Relaxed structures: amorphous P10Se60Te30

A learned potential made each cell by melting and quenching, and DFT then relaxed it at 0 K.

A cell of the glass, with its volume free (P10Se60Te30), relaxed in r2SCAN+rVV10:
100
Lattice="14.6434 0 0 0 14.6434 0 0 0 14.6434" pbc="T T T"
P 0.778 13.893 0.072
Te 7.665 6.606 0.541
Se 0.755 1.535 0.606
Se 10.17 3.895 0.951
Se 8.891 10.702 1.079
Se 7.333 12.446 1.138
Te 13.68 7.255 1.217
Te 12.433 13.27 1.564
Te 3.684 1.391 1.661
Se 1.883 5.029 1.704
Se 5.237 11.549 1.737
Se 1.572 12.966 1.982
Se 1.123 8.517 2.283
Te 6.406 1.147 2.46
Te 4.173 4.047 2.514
Se 13.319 5.214 2.635
Te 7.701 8.138 2.829
Se 14.156 11.892 2.764
P 2.16 6.753 3.171
Se 11.555 9.416 3.223
Se 11.902 0.42 3.314
Se 4.272 7.135 3.349
Se 13.863 1.673 3.557
Se 11.18 5.73 3.751
Se 7.536 4.265 3.965
Se 6.149 13.986 4.3
Se 10.277 11.045 4.387
Se 9.333 1.423 4.973
Te 8.376 6.516 4.978
Se 0.979 6.323 5.09
Te 3.115 11.583 5.141
Te 12.056 7.654 5.183
Te 3.801 14.306 5.228
Se 8.628 9.864 5.513
Se 3.93 4.67 5.615
Se 5.464 10.709 5.601
Te 0.245 0.544 5.681
P 8.07 3.02 5.808
Se 14.143 9.807 6.407
Te 2.301 8.015 6.536
Te 11.778 3.611 6.554
Se 3.251 2.706 6.686
Se 14.046 12.143 6.818
Se 11.06 13.754 6.766
Se 6.462 2.333 7.028
Se 0.863 2.596 7.013
Se 9.33 4.282 7.237
Te 8.728 0.082 7.427
Se 12.849 5.738 7.361
Se 4.202 6.355 7.351
Se 10.331 9.307 7.616
Se 6.84 8.152 7.845
P 5.527 10.032 7.803
Te 1.451 12.726 8.261
Te 14.33 8.395 8.632
Se 5.692 13.307 8.602
Se 3.632 9.664 8.68
Se 11.377 12.621 8.81
Te 12.223 2.099 8.955
P 8.46 9.216 9.014
P 6.94 11.387 9.08
Te 11.663 8.129 9.549
Te 4.361 4.359 9.584
Se 6.934 4.842 9.763
Te 9.083 13.077 9.774
Se 1.439 3.795 10.021
Se 3.266 0.753 10.145
Se 0.27 13.821 10.242
Se 5.201 2.062 10.495
Te 11.427 4.059 10.679
Se 8.923 7.873 10.682
Te 4.49 13.06 10.902
Se 13.914 6.59 11.123
Se 6.268 10.86 11.1
Se 13.841 11.971 11.289
Se 9.297 2.919 11.524
P 0.966 5.293 11.548
Te 6.6 6.399 11.801
Se 2.851 6.634 11.754
Se 1.767 9.767 11.83
Se 11.906 0.236 11.94
Te 12.323 9.249 12.435
Se 10.503 11.027 12.451
Se 7.214 14.413 12.604
P 10.466 1.492 12.849
Te 1.661 1.898 12.796
P 0.62 11.405 13.014
Te 5.215 1.368 13.432
Se 0.379 4.254 13.385
Te 4.843 4.896 13.411
P 2.16 8.128 13.386
Se 2.741 13.983 13.527
Se 8.821 9.782 13.554
Se 4.379 8.436 14.028
Se 8.915 0.397 14.117
Te 4.095 11.015 14.168
Se 6.729 3.248 14.266
Se 11.687 2.55 14.435
Te 10.304 6.206 14.416
Se 13.79 10.329 14.35

A cell of the glass, with its volume free (P10Se60Te30), relaxed in r2SCAN+rVV10:
100
Lattice="14.6898 0 0 0 14.6898 0 0 0 14.6898" pbc="T T T"
Se 8.103 1.798 0.099
Se 11.594 6.789 0.164
Se 7.639 10.901 0.492
Se 1.607 6.165 0.574
Se 8.55 8.004 0.745
Se 0.871 14.374 0.653
Se 1.068 10.43 1.04
Te 11.55 11.195 0.983
Se 4.221 13.096 1.025
Te 10.191 2.443 1.677
Te 13.556 9.68 2.12
Te 14.053 6.245 2.19
Te 5.261 6.702 2.219
P 5.005 2.878 2.345
Se 14.358 3.664 2.392
Se 8.468 4.02 2.722
Se 0.025 13.527 2.714
Te 6.653 10.554 2.854
Se 3.829 4.76 2.986
Te 5.729 13.139 3.144
Te 3.125 8.92 3.427
Se 3.665 1.473 3.548
Se 10.446 9.52 3.558
Se 6.806 2.686 3.767
Te 11.55 5.963 3.823
Se 9.522 13.055 3.809
P 13.791 0.56 3.921
Te 12.27 3.265 3.86
Se 2.197 11.332 3.963
Te 1.005 7.472 4.369
Se 11.279 11.614 4.366
Se 9.429 1.253 5.224
Se 0.83 1.418 5.177
Se 7.931 12.544 5.45
Se 13.012 13.815 5.476
Te 6.526 5.782 5.634
Se 9.809 8.544 5.621
Se 3.964 2.018 5.902
Se 14.222 4.929 6.436
Se 5.194 10.662 6.468
Te 2.476 11.005 6.486
Te 11.975 7.516 6.555
Se 9.521 3.125 6.692
Te 3.237 6.038 6.768
Se 4.674 0.043 6.969
Se 7.113 7.843 7.017
Te 8.146 14.58 7.092
Se 14.28 11.141 7.157
Se 12.344 2.045 7.348
Te 14.491 0.464 7.405
Te 7.136 3.785 7.466
P 5.171 8.814 7.816
Te 0.839 6.905 7.908
P 13.66 3.684 8.143
Te 2.679 13.568 8.244
Se 11.47 9.362 8.455
Se 6.548 12.546 8.574
Se 4.13 4.844 8.84
Te 10.391 5.455 8.823
Se 0.756 2.654 8.961
P 0.17 10.377 9.118
Se 2.04 9.191 9.219
Se 11.464 12.537 9.279
Se 12.669 4.899 9.809
Se 6.211 9.502 9.765
Se 13.191 8.98 9.933
Te 5.218 1.457 9.996
Se 11.04 1.394 10.332
P 6.467 7.285 10.412
Te 7.738 13.749 10.435
Te 12.946 14.299 10.445
Se 4.317 6.522 10.522
Se 0.554 12.104 10.482
Se 3.025 0.337 10.614
Te 8.656 3.964 10.578
Se 9.833 12.108 10.86
Se 1.389 7.338 11.847
Se 9.711 7.591 11.808
Te 1.364 2.613 12.201
Se 6.675 12.161 12.268
Se 6.095 1.843 12.374
P 10.856 1.786 12.548
Se 6.937 7.535 12.625
Te 3.229 10.906 12.634
Se 10.132 3.918 12.671
P 4.607 3.491 12.948
Se 14.182 4.146 13.138
Te 0.453 10.874 13.248
Se 13.347 7.565 13.329
Se 9.227 0.332 13.367
P 0.424 6.193 13.382
Se 11.03 10.112 13.433
Se 14.331 13.465 13.617
Se 12.576 1.474 13.759
P 10.06 8.099 13.88
Te 4.633 7.006 13.982
Se 3.005 2.352 14.155
Se 5.921 4.542 14.412
Se 4.2 9.718 14.573
Te 6.579 13.259 14.658

A cell of the glass, with its volume free (P10Se60Te30), relaxed in r2SCAN+rVV10:
100
Lattice="14.6485 0 0 0 14.6485 0 0 0 14.6485" pbc="T T T"
Te 8.704 2.029 0.623
Te 2.545 8.128 0.556
P 0.163 14.345 0.719
Te 4.865 11.552 0.933
Se 10.55 8.288 1.19
P 12.83 8.374 1.194
Se 2.437 13.92 1.231
Se 6.366 9.46 1.302
Se 14.535 3.431 1.547
Te 2.251 4.424 1.712
Se 13.105 10.55 1.698
Se 5.839 4.895 2.008
Te 9.336 11.833 2.128
Se 9.615 4.8 2.392
Se 13.812 6.948 2.367
Te 0.982 10.487 2.373
Se 11.305 13.408 2.503
Te 7.267 13.586 2.618
Se 14.308 0.004 2.89
Se 5.571 2.828 3.1
Te 9.658 1.055 3.296
Te 9.931 7.139 3.367
P 1.702 13.499 3.357
Te 11.45 3.313 3.453
Se 6.061 6.677 3.512
Te 4.022 11.186 3.503
Se 3.893 7.44 4.057
Se 3.033 0.529 4.226
Se 7.46 2.349 4.492
Te 2.458 4.017 4.473
Se 0.508 9.613 4.721
Te 10.372 10.324 5.136
Se 1.041 6.039 5.219
Te 6.397 13.146 5.262
Se 7.818 9.482 5.372
Te 13.782 11.784 5.512
Se 8.093 5.611 5.789
Se 0.399 1.785 6.046
P 2.136 0.301 6.304
Se 13.67 5.346 6.253
Se 12.153 14.078 6.45
Se 4.546 4.692 6.642
Se 3.301 10.142 6.621
Se 8.535 13.543 6.595
Te 9.237 1.338 6.703
Te 4.047 7.479 6.722
Se 7.819 7.772 6.902
Se 9.834 4.673 7.075
Se 3.921 1.484 7.205
Se 11.234 9.005 7.161
P 13.627 0.65 7.454
Se 4.528 13.235 7.908
Te 0.741 8.789 8.022
Te 0.172 11.594 8.139
Se 12.698 2.547 8.25
Se 2.844 4.805 8.19
Se 7.359 2.265 8.284
Se 4.615 10.92 8.424
P 10.818 10.774 8.542
Te 14.046 5.38 8.78
P 8.526 4.11 8.87
Se 8.513 10.49 8.878
Se 0.122 14.415 9.06
Te 2.886 2.361 9.349
Se 13.419 7.758 9.403
Se 7.277 5.66 9.549
Se 4.56 7.961 9.558
Te 11.192 1.488 10.088
Se 8.998 13.407 10.266
Te 3.602 13.961 10.447
Se 10.083 3.705 10.504
Te 2.229 7.691 10.555
Se 11.621 10.082 10.581
Te 2.315 11.387 10.612
P 8.52 11.299 11.015
Te 12.54 12.517 11.144
Se 6.252 11.424 11.346
Se 6.659 2.7 11.391
P 6.7 0.498 11.9
Te 3.642 5.533 11.875
Te 6.308 8.931 11.994
Se 0.301 11.881 12.134
Se 1.763 3.925 12.348
Se 8.902 14.548 12.353
Se 12.767 4.76 12.476
Se 2.044 0.011 12.556
Se 9.911 5.993 12.829
Te 3.655 1.813 13.272
Te 14.633 6.311 13.329
Se 11.791 12.982 13.369
Se 6.969 3.682 13.619
Se 13.288 8.453 13.592
Se 7.718 5.96 13.653
Se 5.755 0.31 13.965
Se 10.872 2.638 14.1
Se 7.787 9.325 14.076
Se 3.041 10.323 14.054
Se 4.334 6.538 14.153
P 11.343 4.923 14.313
Se 14.605 1.806 14.501

A cell of the glass, with its volume free (P10Se60Te30), relaxed in r2SCAN+rVV10:
100
Lattice="14.6249 0 0 0 14.6249 0 0 0 14.6249" pbc="T T T"
Se 2.516 1.571 0.044
Te 9.347 2.618 0.213
Te 6.514 7.642 0.391
Se 14.553 11.079 0.412
Se 5.285 3.641 0.646
Se 0.842 4.276 0.6
Te 3.233 7.044 0.654
Se 11.162 6.299 0.839
Te 8.008 11.936 0.892
P 3.895 0.049 0.992
Se 13.493 3.074 1.006
Te 5.911 10.165 1.421
Se 2.891 12.809 1.437
Te 12.913 13.516 2.074
Se 11.113 0.539 2.246
Se 14.086 8.096 2.265
Se 11.507 11.174 2.524
P 12.417 6.792 2.696
Se 7.619 7.156 2.894
Se 4.053 1.119 3.004
Te 2.57 5.693 2.971
Se 9.429 11.985 3.052
Se 7.678 0.799 3.347
P 6.561 5.236 3.321
Se 12.71 4.879 3.605
Te 2.531 10.06 3.595
Se 5.95 12.622 3.671
Se 10.772 7.936 3.848
Se 0.629 1.01 3.879
Se 0.421 11.548 3.887
Se 8.572 4.377 4.002
P 5.716 0.168 4.266
Se 3.957 7.162 4.585
Se 8.109 2.36 5.094
P 1.996 14.157 5.13
Se 13.469 1.72 5.209
Te 4.327 11.312 5.242
Te 11.603 14.554 5.168
Se 5.507 5.564 5.363
Te 12.051 9.166 5.664
Se 0.853 7.408 5.942
Te 6.928 9.111 5.987
Se 14.429 11.499 6.107
Se 2.945 1.337 6.245
Se 8.599 13.313 6.549
Se 13.168 7.205 6.843
Te 11.059 3.617 6.855
Se 0.806 13.599 6.927
Se 4.91 0.535 7.223
Se 10.697 5.981 7.261
Se 8.1 7.304 7.434
Te 7.081 11.396 7.551
Te 1.891 4.485 7.738
Se 3.042 9.877 7.735
P 1.941 8.001 7.829
Se 11.898 14.063 7.79
Se 3.496 6.427 8.232
Se 5.969 4.082 8.473
P 9.777 13.659 8.496
Te 12.952 3.037 8.89
Se 8.937 1.103 9.111
Te 9.766 10.066 9.134
Se 14.142 11.972 9.331
Se 6.89 7.664 9.473
Se 0.388 8.069 9.453
Se 4.371 0.365 9.593
Se 2.844 3.133 9.673
P 6.61 5.443 9.968
Te 2.039 11.447 10.034
Se 12.975 5.255 10.092
Se 6.108 13.525 10.16
Se 8.65 4.598 10.343
Te 5.146 11.126 10.434
Se 0.28 0.274 10.59
Te 11.878 8.992 10.573
Te 10.632 1.2 11.03
P 2.068 7.961 11.124
Se 12.834 11.287 11.118
Se 8.985 11.422 11.16
Te 0.938 2.618 11.372
Se 5.193 5.588 11.687
Te 9.772 6.355 11.934
Se 11.835 4.875 12.127
Se 1.657 5.933 12.086
Te 1.684 13.349 12.151
Te 5.061 8.252 12.377
Se 5.176 1.222 12.534
Se 0.855 9.229 12.622
Se 8.406 9.695 12.671
Se 4.941 11.053 12.967
Te 9.169 0.393 13.232
Te 13.207 1.728 13.454
P 4.004 2.887 13.521
Te 7.366 4.316 13.938
Se 11.62 8.057 13.95
Te 13.688 13.372 13.874
Se 2.137 10.97 14.129
Te 0.46 6.827 14.293
Se 10.061 9.841 14.381
Se 5.852 14.617 14.46

A cell of the glass, with its volume free (P10Se60Te30), relaxed in r2SCAN+rVV10:
100
Lattice="14.7793 0 0 0 14.7793 0 0 0 14.7793" pbc="T T T"
Se 0.423 1.207 0.132
Se 10.767 6.986 0.065
Se 5.13 9.358 0.327
Te 9.245 10.738 0.408
Te 9.646 14.626 0.514
P 12.359 8.257 0.604
Te 11.933 10.724 1.045
P 0.946 3.145 1.17
Te 3.951 6.634 1.204
Se 6.446 5.92 1.454
Se 3.04 3.006 1.555
Te 11.139 3.523 1.622
Se 1.574 9.283 1.861
Te 4.575 14.75 2.137
Se 6.981 13.943 2.536
Se 13.223 7.452 2.553
Te 9.395 5.349 2.735
Se 3.141 12.718 2.656
Te 5.304 10.051 2.82
Se 14.477 3.555 2.903
Se 9.133 9.123 2.97
Se 14.412 9.347 3.225
Se 12.962 0.667 3.309
Se 12.633 13.154 3.449
Se 6.486 2.598 3.68
Te 6.806 7.939 3.789
Se 4.184 6.58 4.039
Te 0.647 1.034 4.191
P 7.208 0.475 4.398
Te 9.7 0.6 4.414
Te 9.064 11.233 4.354
Se 8.174 3.968 4.582
Se 3.049 8.49 4.759
Se 3.501 12.1 4.914
Te 11.687 3.76 5.375
Se 0.435 13.647 5.686
Se 12.194 12.905 5.769
Se 12.929 5.859 5.982
Te 10.946 10.387 6.17
Se 2.707 13.875 6.228
Se 1.554 7.351 6.341
Te 0.829 3.016 6.443
Se 9.46 8.103 6.467
Te 6.231 10.693 6.615
Se 3.983 3.785 6.737
Se 13.176 2.221 6.922
Se 10.068 0.24 6.959
Te 6.909 4.916 7.239
Se 14.593 10.286 7.174
Te 5.882 14.59 7.174
Se 7.63 12.749 7.383
P 1.578 9.012 7.87
Se 9.45 5.491 7.988
Te 7.534 8.775 8.006
Se 8.475 1.591 8.108
Se 3.383 10.091 8.094
Te 12.494 6.054 8.487
P 3.096 4.493 8.57
Se 0.881 4.932 8.599
P 0.131 11.735 8.912
Se 12.729 12.47 8.994
Se 0.295 0.51 9.053
Se 4.047 6.477 9.146
Te 9.665 3.404 9.514
Se 4.755 14.733 9.491
Se 6.087 5.45 9.622
P 5.379 2.153 9.715
Te 12.863 3.261 9.657
Se 0.662 8.144 9.793
Te 10.676 9.039 10.09
P 13.551 14.27 10.185
Se 3.336 3.043 10.274
Se 11.727 0.736 10.39
Se 0.516 10.31 10.756
Se 7.071 10.657 10.83
Se 9.354 7.023 11.106
Se 0.208 2.43 11.504
Se 6.456 2.321 11.709
Se 3.968 11.757 11.71
Te 5.798 8.337 12.022
Se 14.319 13.366 12.03
Se 12.271 4.663 12.098
Se 11.619 10.067 12.164
P 6.149 11.98 12.309
Se 7.064 13.897 12.38
Te 9.774 11.893 12.514
Se 2.927 0.404 12.566
Se 8.142 7.805 12.934
P 13.878 3.484 13.021
Te 4.532 5.848 13.069
Te 11.652 13.766 13.443
Se 3.08 13 13.468
Te 4.608 2.038 13.588
Se 13.99 8.059 13.784
Se 6.449 4.559 14.142
Te 9.475 2.442 14.441
Te 0.683 10.061 14.359
Se 12.995 1.865 14.452
Se 0.29 4.814 14.47
Se 6.296 11.496 14.509

A cell of the glass, with its volume free (P10Se60Te30), relaxed in r2SCAN+rVV10:
100
Lattice="14.7256 0 0 0 14.7256 0 0 0 14.7256" pbc="T T T"
Se 5.909 4.302 0.015
Te 13.024 2.613 0.243
Se 0.541 5.138 0.43
Se 8.514 9.002 0.725
Te 12.457 6.387 0.878
Se 4.475 11.87 1.003
Se 0.335 1.254 1.061
Se 6.784 12.134 1.133
Te 9.571 6.767 1.346
Te 3.437 14.205 1.346
Se 4.656 2.848 1.403
Se 3.224 7.852 1.403
Te 12.642 9.847 1.505
Se 13.433 12.3 1.695
Te 11.559 13.969 2.238
Se 4.856 9.034 2.588
Te 1.23 4.664 2.735
Te 9.454 10.424 2.846
Se 9.632 2.104 2.979
Se 3.882 4.284 3.062
Se 0.565 2.171 3.206
Se 12.756 6.35 3.376
Se 7.123 11.33 3.51
Se 1.745 12 3.502
Te 6.518 7.367 3.689
Se 4.318 14.468 3.748
Se 7.479 1.828 3.99
Te 13.488 8.93 4.181
Se 6.688 4.053 4.352
Te 1.485 7.497 4.65
Te 11.299 2.967 4.669
Se 10.541 12.335 4.725
P 2.979 13.148 5.037
Te 14.458 11.655 5.143
Se 12.202 0.708 5.638
Se 1.216 14.497 5.716
Se 2.812 9.334 5.804
Se 3.056 5.552 5.956
Te 13.718 5.047 6.223
Se 7.496 10.494 6.192
Se 1.265 3.959 6.28
Te 6.35 8.225 6.27
Te 5.41 3.309 6.573
Te 7.685 14.018 6.725
P 10.673 11.622 6.782
Se 9.931 9.472 6.918
Te 8.274 2.066 7.05
Se 10.201 5.692 7.147
Te 1.008 10.277 7.301
Se 2.428 1.016 7.354
Se 4.56 14.686 7.42
Se 12.272 8.624 7.666
Se 12.638 11.956 7.65
Te 13.307 1.405 7.789
Se 6.635 5.622 8.173
Se 9.38 12.911 8.22
Se 4.178 12.522 8.26
P 11.584 6.676 8.422
Se 13.55 5.581 8.776
Se 5.044 2.426 9.336
Te 7.955 7.561 9.345
Se 4.08 9.41 9.333
Se 3.34 5.727 9.437
Te 0.539 12.997 9.489
Se 11.635 0.827 9.6
Se 8.385 2.202 9.632
P 10.599 2.86 9.665
Se 7.227 11.094 9.815
Te 5.62 4.711 10.386
Se 13.002 10.255 10.5
Se 10.746 6.803 10.61
Te 3.069 13.041 10.616
Te 2.425 1.877 10.777
P 5.628 9.895 10.921
Te 2.062 9.23 11.112
Te 1.763 6.406 11.201
Se 5.96 14.341 11.219
Se 0.071 0.999 11.422
Se 6.617 7.906 11.506
P 14.564 11.613 11.508
Se 12.892 6.768 11.703
Te 9.007 10.897 11.669
Se 10.904 2.909 11.983
P 5.822 1.64 12.275
P 13.056 8.931 12.368
Se 13.119 13.001 12.609
Se 4.997 10.77 12.747
Se 8.948 13.239 12.703
Se 8.908 3.661 13.009
Se 3.59 1.832 13.061
Se 1.908 13.119 13.29
P 6.732 13.436 13.283
P 0.093 14.375 13.318
Te 8.922 6.16 13.377
Se 0.269 8.893 13.367
Se 4.118 5.325 13.528
Se 11.339 9.495 13.603
Se 4.319 7.612 14.014
Se 6.897 0.854 14.163
Te 11.239 0.514 14.556
